Relaxed structures from a DFT study of these cases:
- a single Ru adatom on TiN(111), with a full layer of NH in the places of the next N
- a 2-atom Ru cluster on TiN(111), with a full layer of NH in the places of the next N
- a 3-atom Ru cluster on TiN(111), with a full layer of NH in the places of the next N
- a 4-atom Ru cluster on TiN(111), with a full layer of NH in the places of the next N
- a 5-atom Ru cluster on TiN(111), with a full layer of NH in the places of the next N
- a 6-atom Ru cluster on TiN(111), with a full layer of NH in the places of the next N

They can include metastable forms and reference structures, such as a clean host or a free molecule. Learned potentials proposed many of the starting structures, and made any amorphous part.

A slab (H12N48O12Ru2Ti48, net moment 1.9 μB), relaxed in RPBE with the first 48 atoms held:
122
Lattice="10.3475 0 0 -5.1737 8.9612 0 0 0 28.9" pbc="T T F"
O 1.725 0 2
O 6.898 0 2
O -0.862 1.494 2
O 4.311 1.494 2
O 1.725 2.987 2
O 6.898 2.987 2
O -0.862 4.481 2
O 4.311 4.481 2
O -3.449 5.974 2
O 1.725 5.974 2
O -0.862 7.468 2
O 4.311 7.468 2
Ti 3.449 0 2.95
Ti 8.623 0 2.95
Ti 0.862 1.494 2.95
Ti 6.036 1.494 2.95
Ti -1.725 2.987 2.95
Ti 3.449 2.987 2.95
Ti 0.862 4.481 2.95
Ti 6.036 4.481 2.95
Ti -1.725 5.974 2.95
Ti 3.449 5.974 2.95
Ti -4.312 7.468 2.95
Ti 0.862 7.468 2.95
N 0 0 4.17
N 5.174 0 4.17
N 2.587 1.494 4.17
N 7.761 1.494 4.17
N 0 2.987 4.17
N 5.174 2.987 4.17
N -2.587 4.481 4.17
N 2.587 4.481 4.17
N 0 5.974 4.17
N 5.174 5.974 4.17
N -2.587 7.468 4.17
N 2.587 7.468 4.17
Ti 1.725 0 5.389
Ti 6.898 0 5.389
Ti -0.862 1.494 5.389
Ti 4.311 1.494 5.389
Ti 1.725 2.987 5.389
Ti 6.898 2.987 5.389
Ti -0.862 4.481 5.389
Ti 4.311 4.481 5.389
Ti -3.449 5.974 5.389
Ti 1.725 5.974 5.389
Ti -0.862 7.468 5.389
Ti 4.311 7.468 5.389
N 3.448 0.007 6.641
N 0.857 1.486 6.64
N 6.031 1.498 6.641
N 3.446 2.992 6.643
N 8.62 2.982 6.641
N 0.86 4.478 6.646
N 6.046 4.482 6.64
N -1.718 5.976 6.641
N 3.452 5.975 6.646
N -4.305 7.467 6.641
N 0.86 7.472 6.645
N 3.445 8.956 6.641
Ti 5.165 0.015 7.897
Ti 2.574 1.508 7.881
Ti 7.754 1.482 7.884
Ti -0.008 2.965 7.882
Ti 5.168 3.006 7.881
Ti -2.568 4.485 7.889
Ti 2.579 4.494 7.896
Ti 0.022 5.978 7.903
Ti 5.197 5.971 7.882
Ti -2.574 7.468 7.885
Ti 2.573 7.451 7.903
Ti 5.16 8.948 7.889
N 1.723 0.003 9.116
N 4.313 1.491 9.112
N 9.484 1.492 9.118
N 1.713 3.009 9.14
N 6.897 2.99 9.116
N -0.843 4.483 9.131
N 4.299 4.501 9.141
N -3.447 5.975 9.119
N -0.858 7.464 9.122
N 4.3 7.452 9.131
N 1.726 8.956 9.122
N 1.737 5.953 9.186
Ti 8.649 0.035 10.34
Ti 3.485 2.926 10.309
Ti 0.815 4.434 10.346
Ti -1.768 5.969 10.339
Ti 3.514 5.992 10.346
Ti 0.85 7.489 10.344
Ti 0.864 1.483 10.372
Ti 6.044 1.492 10.371
Ti 8.614 2.982 10.36
Ti 6.045 4.474 10.373
Ti -4.303 7.473 10.36
Ti -1.727 8.954 10.371
N 0.012 0.01 11.467
N 5.171 0.006 11.475
N 2.594 1.473 11.471
N 7.761 1.496 11.478
N -0.024 2.969 11.527
N 5.188 2.971 11.471
N 7.746 4.476 11.467
N 5.202 5.986 11.527
N -2.589 7.469 11.478
N -0.079 6.046 11.645
N 2.564 7.573 11.645
N 2.689 4.305 11.838
H 3.126 3.55 12.399
H -0.548 6.627 12.354
H 2.289 8.266 12.354
H 5.147 0.046 12.495
H 2.553 1.436 12.492
H 7.771 1.563 12.498
H -0.118 2.749 12.53
H 5.241 2.987 12.492
H -2.542 4.479 12.486
H 5.44 5.96 12.53
H -2.652 7.494 12.498
H 5.154 8.923 12.486
Ru 1.028 4.859 12.832
Ru 3.042 6.02 12.832

A slab (H12N48O12Ru2Ti48, net moment 1.4 μB), relaxed in PBEsol with the first 48 atoms held:
122
Lattice="10.3475 0 0 -5.1737 8.9612 0 0 0 28.9" pbc="T T F"
O 1.725 0 2
O 6.898 0 2
O -0.862 1.494 2
O 4.311 1.494 2
O 1.725 2.987 2
O 6.898 2.987 2
O -0.862 4.481 2
O 4.311 4.481 2
O -3.449 5.974 2
O 1.725 5.974 2
O -0.862 7.468 2
O 4.311 7.468 2
Ti 3.449 0 2.95
Ti 8.623 0 2.95
Ti 0.862 1.494 2.95
Ti 6.036 1.494 2.95
Ti -1.725 2.987 2.95
Ti 3.449 2.987 2.95
Ti 0.862 4.481 2.95
Ti 6.036 4.481 2.95
Ti -1.725 5.974 2.95
Ti 3.449 5.974 2.95
Ti -4.312 7.468 2.95
Ti 0.862 7.468 2.95
N 0 0 4.17
N 5.174 0 4.17
N 2.587 1.494 4.17
N 7.761 1.494 4.17
N 0 2.987 4.17
N 5.174 2.987 4.17
N -2.587 4.481 4.17
N 2.587 4.481 4.17
N 0 5.974 4.17
N 5.174 5.974 4.17
N -2.587 7.468 4.17
N 2.587 7.468 4.17
Ti 1.725 0 5.389
Ti 6.898 0 5.389
Ti -0.862 1.494 5.389
Ti 4.311 1.494 5.389
Ti 1.725 2.987 5.389
Ti 6.898 2.987 5.389
Ti -0.862 4.481 5.389
Ti 4.311 4.481 5.389
Ti -3.449 5.974 5.389
Ti 1.725 5.974 5.389
Ti -0.862 7.468 5.389
Ti 4.311 7.468 5.389
N 3.449 0.005 6.595
N 0.859 1.486 6.594
N 6.032 1.497 6.595
N 3.448 2.99 6.596
N 8.618 2.982 6.595
N 0.859 4.477 6.599
N 6.045 4.48 6.594
N -1.72 5.976 6.594
N 3.454 5.976 6.599
N -4.304 7.469 6.595
N 0.859 7.473 6.598
N 3.446 8.958 6.594
Ti 5.168 0.01 7.821
Ti 2.577 1.505 7.807
Ti 7.755 1.484 7.811
Ti -0.011 2.965 7.797
Ti 5.169 3.002 7.807
Ti -2.574 4.485 7.814
Ti 2.582 4.488 7.806
Ti 0.017 5.98 7.817
Ti 5.198 5.973 7.797
Ti -2.576 7.468 7.811
Ti 2.573 7.456 7.817
Ti 5.163 8.952 7.814
N 1.722 0.002 9.016
N -0.863 1.496 9.015
N 4.315 1.487 9.009
N 1.715 3.004 9.027
N 6.898 2.99 9.016
N -0.847 4.482 9.018
N 4.302 4.498 9.027
N -3.451 5.975 9.015
N -0.859 7.463 9.017
N 4.302 7.455 9.019
N 1.727 8.956 9.018
N 1.736 5.954 9.067
Ti 8.645 0.034 10.201
Ti 0.859 1.48 10.238
Ti 6.041 1.495 10.235
Ti 3.484 2.927 10.178
Ti 8.614 2.979 10.228
Ti 0.815 4.429 10.181
Ti 6.049 4.477 10.239
Ti -1.765 5.972 10.2
Ti 3.517 5.988 10.181
Ti -4.3 7.471 10.228
Ti 0.846 7.496 10.201
Ti -1.728 8.958 10.235
N 0.012 0.009 11.306
N 2.594 1.477 11.313
N 7.762 1.493 11.319
N 5.185 2.973 11.313
N 7.747 4.475 11.306
N -2.587 7.466 11.319
N 0.001 8.96 11.318
N -0.014 2.982 11.362
N 5.185 5.984 11.362
N -0.088 6.038 11.467
N 2.577 7.577 11.468
N 2.696 4.293 11.637
H 3.129 3.543 12.226
H -0.523 6.636 12.194
H 2.262 8.246 12.194
H 5.145 0.046 12.341
H 2.537 1.449 12.336
H 7.773 1.555 12.342
H 5.238 3.006 12.336
H -2.514 4.491 12.327
H -2.648 7.489 12.341
H 5.129 8.906 12.327
H -0.086 2.804 12.383
H 5.376 5.958 12.383
Ru 1.043 4.859 12.581
Ru 3.034 6.008 12.582

A slab (H12N48O12Ru2Ti48, net moment 1.3 μB), relaxed in RPBE with the first 48 atoms held:
122
Lattice="10.3475 0 0 -5.1737 8.9612 0 0 0 28.9" pbc="T T F"
O 1.725 0 2
O 6.898 0 2
O -0.862 1.494 2
O 4.311 1.494 2
O 1.725 2.987 2
O 6.898 2.987 2
O -0.862 4.481 2
O 4.311 4.481 2
O -3.449 5.974 2
O 1.725 5.974 2
O -0.862 7.468 2
O 4.311 7.468 2
Ti 3.449 0 2.95
Ti 8.623 0 2.95
Ti 0.862 1.494 2.95
Ti 6.036 1.494 2.95
Ti -1.725 2.987 2.95
Ti 3.449 2.987 2.95
Ti 0.862 4.481 2.95
Ti 6.036 4.481 2.95
Ti -1.725 5.974 2.95
Ti 3.449 5.974 2.95
Ti -4.312 7.468 2.95
Ti 0.862 7.468 2.95
N 0 0 4.17
N 5.174 0 4.17
N 2.587 1.494 4.17
N 7.761 1.494 4.17
N 0 2.987 4.17
N 5.174 2.987 4.17
N -2.587 4.481 4.17
N 2.587 4.481 4.17
N 0 5.974 4.17
N 5.174 5.974 4.17
N -2.587 7.468 4.17
N 2.587 7.468 4.17
Ti 1.725 0 5.389
Ti 6.898 0 5.389
Ti -0.862 1.494 5.389
Ti 4.311 1.494 5.389
Ti 1.725 2.987 5.389
Ti 6.898 2.987 5.389
Ti -0.862 4.481 5.389
Ti 4.311 4.481 5.389
Ti -3.449 5.974 5.389
Ti 1.725 5.974 5.389
Ti -0.862 7.468 5.389
Ti 4.311 7.468 5.389
N 0.862 1.497 6.638
N 6.035 1.491 6.637
N -1.721 2.988 6.637
N 3.447 2.991 6.642
N 0.864 4.483 6.649
N 6.033 4.483 6.636
N -1.72 5.974 6.642
N 3.445 5.974 6.648
N 0.864 7.465 6.648
N 6.033 7.466 6.636
N -1.721 8.96 6.637
N 3.447 8.958 6.642
Ti 0.011 0 7.869
Ti 5.17 0.007 7.884
Ti 2.583 1.483 7.865
Ti 7.756 1.504 7.868
Ti -0.005 2.979 7.885
Ti 5.184 2.987 7.867
Ti 2.584 4.484 7.905
Ti 7.752 4.472 7.864
Ti 0.005 5.974 7.905
Ti 5.18 5.975 7.882
Ti -2.594 7.477 7.865
Ti 2.584 7.464 7.905
N 1.724 0.001 9.117
N 4.304 1.507 9.118
N 9.477 1.48 9.121
N 1.712 2.992 9.121
N 6.899 2.987 9.117
N -0.852 4.471 9.12
N 4.315 4.493 9.118
N -3.434 5.974 9.117
N 1.723 5.973 9.149
N -0.853 7.477 9.118
N 4.314 7.455 9.12
N 1.712 8.957 9.121
Ti 8.639 0.029 10.322
Ti 3.465 2.958 10.319
Ti -1.756 5.974 10.317
Ti 0.877 1.501 10.368
Ti 6.051 1.486 10.366
Ti -1.726 3.003 10.368
Ti 0.86 4.475 10.446
Ti 6.024 4.47 10.365
Ti 3.462 5.974 10.427
Ti 0.857 7.478 10.438
Ti 6.022 7.477 10.367
Ti -1.729 8.945 10.365
N -0.002 0.003 11.462
N 5.165 0.014 11.482
N 2.591 1.492 11.462
N 7.764 1.493 11.463
N -0.008 2.973 11.486
N 5.174 2.983 11.46
N 7.757 4.483 11.46
N 5.19 5.974 11.48
N -2.592 7.466 11.46
N 2.625 4.439 11.584
N -0.063 5.981 11.58
N 2.611 7.501 11.591
H 2.97 3.878 12.373
H -0.722 5.99 12.37
H 2.945 8.064 12.383
H 0.03 0.04 12.482
H 5.163 0.013 12.504
H 2.608 1.455 12.482
H 7.781 1.538 12.482
H 5.205 2.947 12.48
H 0.003 2.993 12.508
H 7.715 4.481 12.48
H 5.191 5.971 12.502
H -2.635 7.471 12.479
Ru 1.704 5.953 12.633
Ru 1.625 5.868 14.78

A slab (H12N48O12Ru2Ti48, net moment 0.6 μB), relaxed in PBEsol with the first 48 atoms held:
122
Lattice="10.3475 0 0 -5.1737 8.9612 0 0 0 28.9" pbc="T T F"
O 1.725 0 2
O 6.898 0 2
O -0.862 1.494 2
O 4.311 1.494 2
O 1.725 2.987 2
O 6.898 2.987 2
O -0.862 4.481 2
O 4.311 4.481 2
O -3.449 5.974 2
O 1.725 5.974 2
O -0.862 7.468 2
O 4.311 7.468 2
Ti 3.449 0 2.95
Ti 8.623 0 2.95
Ti 0.862 1.494 2.95
Ti 6.036 1.494 2.95
Ti -1.725 2.987 2.95
Ti 3.449 2.987 2.95
Ti 0.862 4.481 2.95
Ti 6.036 4.481 2.95
Ti -1.725 5.974 2.95
Ti 3.449 5.974 2.95
Ti -4.312 7.468 2.95
Ti 0.862 7.468 2.95
N 0 0 4.17
N 5.174 0 4.17
N 2.587 1.494 4.17
N 7.761 1.494 4.17
N 0 2.987 4.17
N 5.174 2.987 4.17
N -2.587 4.481 4.17
N 2.587 4.481 4.17
N 0 5.974 4.17
N 5.174 5.974 4.17
N -2.587 7.468 4.17
N 2.587 7.468 4.17
Ti 1.725 0 5.389
Ti 6.898 0 5.389
Ti -0.862 1.494 5.389
Ti 4.311 1.494 5.389
Ti 1.725 2.987 5.389
Ti 6.898 2.987 5.389
Ti -0.862 4.481 5.389
Ti 4.311 4.481 5.389
Ti -3.449 5.974 5.389
Ti 1.725 5.974 5.389
Ti -0.862 7.468 5.389
Ti 4.311 7.468 5.389
N 3.452 0 6.592
N 0.861 1.496 6.592
N 6.035 1.492 6.592
N -1.722 2.988 6.592
N 3.447 2.991 6.596
N 0.864 4.484 6.6
N 6.034 4.483 6.592
N -1.72 5.974 6.596
N 3.446 5.974 6.6
N 0.864 7.465 6.6
N 6.034 7.465 6.592
N 3.447 8.957 6.596
Ti 0.01 0 7.793
Ti 5.171 0.005 7.804
Ti 2.583 1.485 7.793
Ti 7.757 1.503 7.792
Ti -0.002 2.983 7.804
Ti 5.183 2.987 7.793
Ti 2.583 4.487 7.825
Ti 7.755 4.473 7.792
Ti 0.008 5.974 7.825
Ti 5.178 5.974 7.804
Ti -2.593 7.476 7.792
Ti 2.583 7.461 7.825
N 1.725 0 9.014
N 6.886 0.002 9.008
N 4.304 1.506 9.014
N 9.478 1.482 9.013
N 1.712 2.985 9.009
N 6.898 2.987 9.014
N -0.858 4.469 9.008
N 4.319 4.49 9.009
N -3.435 5.974 9.014
N 1.725 5.974 9.029
N -0.858 7.479 9.009
N 4.32 7.458 9.008
Ti 8.633 0.018 10.192
Ti 0.872 1.497 10.232
Ti 6.045 1.49 10.232
Ti -1.728 2.997 10.231
Ti 3.459 2.97 10.193
Ti 6.029 4.474 10.233
Ti -1.744 5.974 10.193
Ti 6.03 7.475 10.232
Ti -1.727 8.952 10.232
Ti 0.85 4.46 10.268
Ti 3.475 5.975 10.266
Ti 0.851 7.488 10.269
N 5.167 0.012 11.319
N 10.345 0.001 11.3
N 2.588 1.496 11.3
N 7.762 1.492 11.3
N -0.008 2.975 11.318
N 5.171 2.987 11.301
N -2.586 4.483 11.3
N 5.188 5.975 11.318
N -2.586 7.466 11.301
N 2.612 4.439 11.398
N -0.053 5.973 11.395
N 2.615 7.513 11.395
H 2.933 3.89 12.218
H -0.688 5.972 12.216
H 2.938 8.062 12.214
H 0.021 0.04 12.323
H 2.61 1.456 12.323
H 7.784 1.529 12.323
H 5.196 2.946 12.323
H 0.017 3.021 12.343
H 7.719 4.481 12.323
H 5.131 5.976 12.342
H -2.629 7.465 12.324
H 0.025 8.917 12.344
Ru 1.722 5.981 12.379
Ru 1.708 6.003 14.443

A slab (H12N48O12Ru3Ti48, net moment 4.2 μB), relaxed in r2SCAN+rVV10 with the first 48 atoms held:
123
Lattice="10.3475 0 0 -5.1737 8.9612 0 0 0 28.9" pbc="T T F"
O 1.725 0 2
O 6.898 0 2
O -0.862 1.494 2
O 4.311 1.494 2
O 1.725 2.987 2
O 6.898 2.987 2
O -0.862 4.481 2
O 4.311 4.481 2
O -3.449 5.974 2
O 1.725 5.974 2
O -0.862 7.468 2
O 4.311 7.468 2
Ti 3.449 0 2.95
Ti 8.623 0 2.95
Ti 0.862 1.494 2.95
Ti 6.036 1.494 2.95
Ti -1.725 2.987 2.95
Ti 3.449 2.987 2.95
Ti 0.862 4.481 2.95
Ti 6.036 4.481 2.95
Ti -1.725 5.974 2.95
Ti 3.449 5.974 2.95
Ti -4.312 7.468 2.95
Ti 0.862 7.468 2.95
N 0 0 4.17
N 5.174 0 4.17
N 2.587 1.494 4.17
N 7.761 1.494 4.17
N 0 2.987 4.17
N 5.174 2.987 4.17
N -2.587 4.481 4.17
N 2.587 4.481 4.17
N 0 5.974 4.17
N 5.174 5.974 4.17
N -2.587 7.468 4.17
N 2.587 7.468 4.17
Ti 1.725 0 5.389
Ti 6.898 0 5.389
Ti -0.862 1.494 5.389
Ti 4.311 1.494 5.389
Ti 1.725 2.987 5.389
Ti 6.898 2.987 5.389
Ti -0.862 4.481 5.389
Ti 4.311 4.481 5.389
Ti -3.449 5.974 5.389
Ti 1.725 5.974 5.389
Ti -0.862 7.468 5.389
Ti 4.311 7.468 5.389
N 3.448 -0.001 6.615
N 0.863 1.495 6.609
N 6.031 1.494 6.615
N -1.726 2.991 6.607
N 3.448 2.991 6.616
N 0.864 4.49 6.612
N 6.036 4.477 6.614
N -1.724 5.975 6.617
N 3.449 5.975 6.617
N 0.862 7.472 6.614
N 6.039 7.46 6.612
N 3.447 8.959 6.607
Ti 2.582 1.496 7.827
Ti 7.766 1.494 7.827
Ti -0.001 2.996 7.812
Ti 5.159 2.991 7.849
Ti 7.761 4.477 7.849
Ti 2.587 7.475 7.849
Ti -0.014 8.96 7.85
Ti 5.175 8.954 7.812
Ti 2.589 4.481 7.852
Ti 0.001 5.988 7.851
Ti 5.176 5.964 7.852
Ti -2.583 7.472 7.854
N 6.896 0.001 9.04
N 9.476 1.495 9.027
N 1.743 2.994 9.045
N 6.896 2.989 9.04
N -0.858 4.482 9.05
N 4.315 7.469 9.05
N -3.43 8.956 9.046
N 4.278 1.495 9.083
N 4.303 4.469 9.086
N -3.441 5.98 9.052
N 1.733 5.97 9.051
N -0.871 7.481 9.085
Ti 0.819 1.496 10.186
Ti 6.051 1.497 10.199
Ti 0.829 4.474 10.245
Ti 6.005 7.481 10.245
Ti 3.427 0.01 10.331
Ti -1.728 3 10.29
Ti 3.427 2.982 10.332
Ti 6.049 4.512 10.278
Ti -1.728 5.974 10.293
Ti 3.446 5.981 10.293
Ti 0.874 7.444 10.276
Ti 3.446 8.955 10.288
N 10.337 0.01 11.336
N -0.011 2.98 11.336
N 2.493 1.494 11.401
N 7.76 1.495 11.355
N -2.58 4.479 11.366
N 0.012 5.955 11.368
N 5.186 5.996 11.369
N 2.594 7.472 11.365
N 5.296 3.009 11.461
N 2.566 4.526 11.521
N -2.606 7.427 11.523
N 0.122 8.94 11.462
H 5.983 0.324 12.141
H 1.675 1.473 12.082
H 5.975 2.652 12.141
H 1.876 4.817 12.22
H -3.289 7.121 12.221
H 0.02 0.016 12.354
H 7.882 1.49 12.366
H 0.026 2.96 12.353
H 7.756 4.483 12.382
H -0.041 5.944 12.385
H 5.133 6.004 12.386
H 2.58 7.457 12.381
Ru 3.871 3.544 12.791
Ru -1.304 8.416 12.796
Ru 3.124 1.5 13.403

A slab (H12N48O12Ru3Ti48, net moment 4.5 μB), relaxed in r2SCAN+rVV10 with the first 48 atoms held:
123
Lattice="10.3475 0 0 -5.1737 8.9612 0 0 0 28.9" pbc="T T F"
O 1.725 0 2
O 6.898 0 2
O -0.862 1.494 2
O 4.311 1.494 2
O 1.725 2.987 2
O 6.898 2.987 2
O -0.862 4.481 2
O 4.311 4.481 2
O -3.449 5.974 2
O 1.725 5.974 2
O -0.862 7.468 2
O 4.311 7.468 2
Ti 3.449 0 2.95
Ti 8.623 0 2.95
Ti 0.862 1.494 2.95
Ti 6.036 1.494 2.95
Ti -1.725 2.987 2.95
Ti 3.449 2.987 2.95
Ti 0.862 4.481 2.95
Ti 6.036 4.481 2.95
Ti -1.725 5.974 2.95
Ti 3.449 5.974 2.95
Ti -4.312 7.468 2.95
Ti 0.862 7.468 2.95
N 0 0 4.17
N 5.174 0 4.17
N 2.587 1.494 4.17
N 7.761 1.494 4.17
N 0 2.987 4.17
N 5.174 2.987 4.17
N -2.587 4.481 4.17
N 2.587 4.481 4.17
N 0 5.974 4.17
N 5.174 5.974 4.17
N -2.587 7.468 4.17
N 2.587 7.468 4.17
Ti 1.725 0 5.389
Ti 6.898 0 5.389
Ti -0.862 1.494 5.389
Ti 4.311 1.494 5.389
Ti 1.725 2.987 5.389
Ti 6.898 2.987 5.389
Ti -0.862 4.481 5.389
Ti 4.311 4.481 5.389
Ti -3.449 5.974 5.389
Ti 1.725 5.974 5.389
Ti -0.862 7.468 5.389
Ti 4.311 7.468 5.389
N 3.451 0 6.609
N 0.861 1.489 6.61
N 6.032 1.492 6.603
N 3.441 2.987 6.608
N 8.621 2.987 6.605
N 0.861 4.485 6.609
N 6.032 4.482 6.603
N -1.721 5.978 6.607
N 3.45 5.974 6.609
N 0.864 7.472 6.61
N 6.038 7.463 6.61
N 3.453 8.957 6.607
Ti 5.173 0.005 7.84
Ti 2.578 1.487 7.834
Ti 7.756 1.485 7.804
Ti -0.001 2.987 7.819
Ti 5.17 2.986 7.814
Ti -2.591 4.488 7.804
Ti 2.578 4.487 7.834
Ti 0.003 5.984 7.833
Ti 5.173 5.969 7.84
Ti -2.586 7.475 7.84
Ti 2.588 7.459 7.84
Ti 5.176 8.951 7.833
N 6.901 0 9.048
N -0.846 1.487 9.037
N 4.308 1.493 9.036
N 6.881 2.987 9.026
N -0.847 4.487 9.037
N 4.308 4.481 9.036
N -3.446 5.974 9.048
N 1.719 0.009 9.074
N 1.702 2.987 9.062
N 1.719 5.965 9.075
N -0.855 7.463 9.05
N 4.319 7.472 9.05
Ti 8.6 0.018 10.248
Ti 3.462 2.987 10.191
Ti 8.591 2.987 10.217
Ti -1.748 5.957 10.248
Ti 0.846 1.513 10.308
Ti 6.027 1.488 10.279
Ti 0.847 4.462 10.309
Ti 6.027 4.487 10.279
Ti 3.464 6.016 10.273
Ti -4.301 7.461 10.276
Ti 0.873 7.475 10.277
Ti -1.71 8.92 10.272
N 7.747 1.504 11.332
N -0.096 2.987 11.268
N 7.748 4.47 11.332
N 5.163 2.987 11.355
N 5.178 5.977 11.361
N -2.57 7.437 11.362
N 2.604 7.498 11.362
N 0.004 8.958 11.361
N 0.009 0.004 11.503
N 2.675 1.474 11.464
N 2.676 4.5 11.464
N 0.008 5.97 11.503
H 3.403 1.811 12.104
H 3.402 4.16 12.104
H -0.599 6.359 12.227
H 4.579 8.574 12.228
H 7.802 1.541 12.346
H -0.269 2.989 12.289
H -2.546 4.435 12.346
H 5.187 0.006 12.377
H 5.275 2.989 12.367
H 5.188 5.97 12.377
H -2.641 7.457 12.377
H 2.532 7.483 12.377
Ru 1.288 1.105 12.876
Ru 1.29 4.872 12.875
Ru 1.133 2.989 14.074

A slab (H12N48O12Ru3Ti48, net moment 4.4 μB), relaxed in r2SCAN+rVV10 with the first 48 atoms held:
123
Lattice="10.3475 0 0 -5.1737 8.9612 0 0 0 28.9" pbc="T T F"
O 1.725 0 2
O 6.898 0 2
O -0.862 1.494 2
O 4.311 1.494 2
O 1.725 2.987 2
O 6.898 2.987 2
O -0.862 4.481 2
O 4.311 4.481 2
O -3.449 5.974 2
O 1.725 5.974 2
O -0.862 7.468 2
O 4.311 7.468 2
Ti 3.449 0 2.95
Ti 8.623 0 2.95
Ti 0.862 1.494 2.95
Ti 6.036 1.494 2.95
Ti -1.725 2.987 2.95
Ti 3.449 2.987 2.95
Ti 0.862 4.481 2.95
Ti 6.036 4.481 2.95
Ti -1.725 5.974 2.95
Ti 3.449 5.974 2.95
Ti -4.312 7.468 2.95
Ti 0.862 7.468 2.95
N 0 0 4.17
N 5.174 0 4.17
N 2.587 1.494 4.17
N 7.761 1.494 4.17
N 0 2.987 4.17
N 5.174 2.987 4.17
N -2.587 4.481 4.17
N 2.587 4.481 4.17
N 0 5.974 4.17
N 5.174 5.974 4.17
N -2.587 7.468 4.17
N 2.587 7.468 4.17
Ti 1.725 0 5.389
Ti 6.898 0 5.389
Ti -0.862 1.494 5.389
Ti 4.311 1.494 5.389
Ti 1.725 2.987 5.389
Ti 6.898 2.987 5.389
Ti -0.862 4.481 5.389
Ti 4.311 4.481 5.389
Ti -3.449 5.974 5.389
Ti 1.725 5.974 5.389
Ti -0.862 7.468 5.389
Ti 4.311 7.468 5.389
N 8.623 0 6.604
N 0.868 1.5 6.608
N 6.034 1.491 6.612
N -1.722 2.987 6.612
N 3.452 2.989 6.61
N 0.864 4.481 6.612
N 6.039 4.476 6.611
N -1.727 5.973 6.61
N 3.449 5.97 6.601
N -4.307 7.466 6.601
N 0.855 7.466 6.608
N -1.725 8.96 6.612
Ti 0.008 0.001 7.801
Ti 5.173 0.002 7.843
Ti 2.595 1.5 7.842
Ti 7.763 1.489 7.818
Ti -0.001 2.989 7.843
Ti 5.177 2.973 7.841
Ti -2.576 4.471 7.841
Ti 2.591 4.482 7.839
Ti -0.01 5.97 7.842
Ti 5.173 5.976 7.818
Ti -2.591 7.464 7.839
Ti 2.582 7.461 7.802
N 1.722 0.003 9.045
N 6.884 0.012 9.041
N -0.866 1.512 9.041
N 1.716 2.992 9.047
N 4.314 4.477 9.036
N -3.447 5.971 9.036
N 1.724 5.978 9.045
N -0.862 7.478 9.047
N 4.316 7.46 9.023
N 4.326 1.491 9.081
N 6.915 2.958 9.079
N -0.868 4.467 9.081
Ti 0.87 1.458 10.239
Ti 6.03 4.492 10.193
Ti 0.89 7.444 10.239
Ti 3.472 8.921 10.18
Ti 6.053 1.479 10.33
Ti 3.415 2.982 10.269
Ti 8.627 2.965 10.33
Ti 0.867 4.482 10.282
Ti -1.703 6.001 10.27
Ti 3.444 5.963 10.281
Ti -4.299 7.467 10.281
Ti -1.727 8.958 10.282
N 2.602 7.462 11.329
N 5.171 8.945 11.329
N 7.809 1.41 11.386
N 2.559 1.493 11.362
N 2.586 4.487 11.358
N 0.014 5.998 11.362
N 5.175 5.971 11.35
N -2.592 7.472 11.359
N 0.044 2.994 11.515
N 5.095 3.075 11.453
N -2.624 4.593 11.453
N -0.028 8.928 11.516
H 8.21 0.712 12.088
H 5.048 3.851 12.121
H 7.075 5.021 12.121
H 0.658 2.558 12.209
H 0.043 8.178 12.209
H 10.314 0.012 12.346
H 2.595 7.502 12.346
H 2.59 1.442 12.379
H 2.579 4.477 12.374
H 0.046 5.947 12.379
H 5.111 6.084 12.36
H -2.579 7.474 12.375
Ru 5.353 1.584 12.799
Ru -1.46 3.625 12.798
Ru 7.497 1.953 13.396
